Relaxed structures: Hg0.6875Cd0.3125Te/Hg0.375Cd0.625S0.25Te0.75 on CdTe(001)

Each layer is strained to the substrate's lattice, and an alloy is one quasirandom cell.

Bulk Hg0.375Cd0.625S0.25Te0.75, strained in its (001) plane (10 Cd, 6 Hg, 4 S and 12 Te atoms), relaxed in r2SCAN+rVV10:
32
Lattice="9.232 0 0 0 9.232 0 0 0 12.2172" pbc="T T T"
Cd 4.613 4.821 0.49
Hg 0.008 4.653 0.666
Hg 4.617 9.103 0.662
Hg 9.221 9.204 0.847
Te 6.859 4.677 2.242
Te 2.377 4.677 2.259
Te 2.36 9.175 2.349
Te 6.862 9.178 2.353
Cd 2.352 2.328 3.83
Cd 6.884 2.339 3.828
Cd 2.499 6.909 4.012
Cd 6.735 6.898 4.007
Te 0.002 2.309 5.43
Te -0.001 6.913 5.387
Te 4.618 2.272 5.483
S 4.618 6.982 5.472
Cd 4.599 4.782 6.794
Cd 0.006 4.644 7.025
Cd 4.618 9.095 7.018
Hg 9.202 9.19 6.996
S 2.364 9.156 8.327
S 6.866 9.17 8.335
Te 6.851 4.63 8.465
Te 2.373 4.656 8.497
Cd 2.335 2.066 9.714
Hg 6.892 2.074 9.798
Cd 2.477 7.137 9.904
Hg 6.81 7.085 9.878
Te 0.014 7.004 11.326
S 4.615 7.004 11.337
Te 0.016 2.239 11.359
Te 4.588 2.267 11.385

A superlattice of the two layers (21 Cd, 27 Hg, 5 S and 43 Te atoms), relaxed in r2SCAN:
96
Lattice="9.232 0 0 0 9.232 0 0 0 37.981" pbc="T T T"
Cd 4.617 9.03 0.755
Hg 9.229 0.004 0.87
Hg 9.23 4.601 0.911
Hg 4.615 4.706 0.904
Te 2.341 9.213 2.443
Te 6.888 9.213 2.447
Te 2.311 4.653 2.516
Te 6.918 4.652 2.517
Hg 2.354 2.291 4.07
Hg 6.876 2.292 4.072
Hg 2.29 6.968 4.143
Hg 6.94 6.967 4.145
Te -0.001 2.299 5.668
Te 4.615 2.3 5.758
Te -0.001 6.937 5.773
Te 4.614 6.928 5.753
Hg 0.004 4.576 7.336
Hg 9.23 0.045 7.363
Cd 4.619 4.617 7.364
Hg 4.616 9.225 7.39
Te 2.301 0.001 9.003
Te 6.93 0.008 9.009
Te 2.308 4.619 8.984
Te 6.927 4.618 8.986
Hg 2.32 2.315 10.619
Cd 6.918 2.323 10.616
Cd 2.307 6.919 10.621
Cd 6.924 6.921 10.618
Te 9.23 2.309 12.232
Te -0.001 6.932 12.237
Te 4.616 6.935 12.248
Te 4.624 2.305 12.253
Cd 4.614 0.004 13.888
Hg 9.229 0.009 13.873
Hg 0.002 4.617 13.853
Hg 4.616 4.617 13.88
Te 2.302 0.017 15.508
Te 6.927 0.017 15.511
Te 2.299 4.609 15.491
Te 6.936 4.609 15.492
Hg 2.308 6.922 17.105
Hg 6.926 6.921 17.107
Hg 2.268 2.321 17.154
Hg 6.965 2.323 17.156
Te 4.616 2.338 18.733
Te 0.002 6.911 18.738
Te 4.617 6.895 18.735
Te 0.001 2.325 18.836
Hg 4.619 0.007 20.294
Cd 4.616 4.61 20.399
Hg 9.229 9.181 20.398
Hg 0.004 4.669 20.452
Te 2.342 9.21 21.971
Te 6.891 9.209 21.978
Te 2.341 4.659 22.061
Te 6.895 4.657 22.057
Cd 2.312 2.278 23.576
Cd 6.931 2.282 23.579
Cd 2.503 6.982 23.689
Cd 6.733 6.974 23.69
Te 0.002 6.946 25.067
Te 0.006 2.299 25.2
Te 4.619 2.255 25.169
S 4.618 7.009 25.153
Cd 4.601 4.787 26.446
Cd 0.004 4.687 26.715
Cd 4.618 9.1 26.727
Hg 9.201 9.173 26.737
S 2.368 9.156 28.026
S 6.86 9.171 28.035
Te 6.841 4.633 28.138
Te 2.382 4.663 28.165
Cd 2.333 2.078 29.391
Hg 6.895 2.083 29.493
Cd 2.48 7.131 29.589
Hg 6.807 7.077 29.561
Te 0.02 2.226 31.038
Te 0.013 7.018 30.998
S 4.615 7.014 31.011
Te 4.584 2.254 31.062
Cd 4.612 4.818 32.343
Hg 0.005 4.654 32.523
Hg 4.611 9.098 32.577
Hg 9.224 9.199 32.767
Te 2.378 4.681 34.091
Te 6.856 4.682 34.077
Te 2.364 9.161 34.271
Te 6.856 9.164 34.265
Cd 2.364 2.364 35.679
Cd 6.861 2.37 35.67
Cd 6.74 6.85 35.889
Cd 2.489 6.852 35.899
Te 9.227 2.326 37.228
S 4.617 6.87 37.345
Te 9.228 6.9 37.272
Te 4.616 2.306 37.354
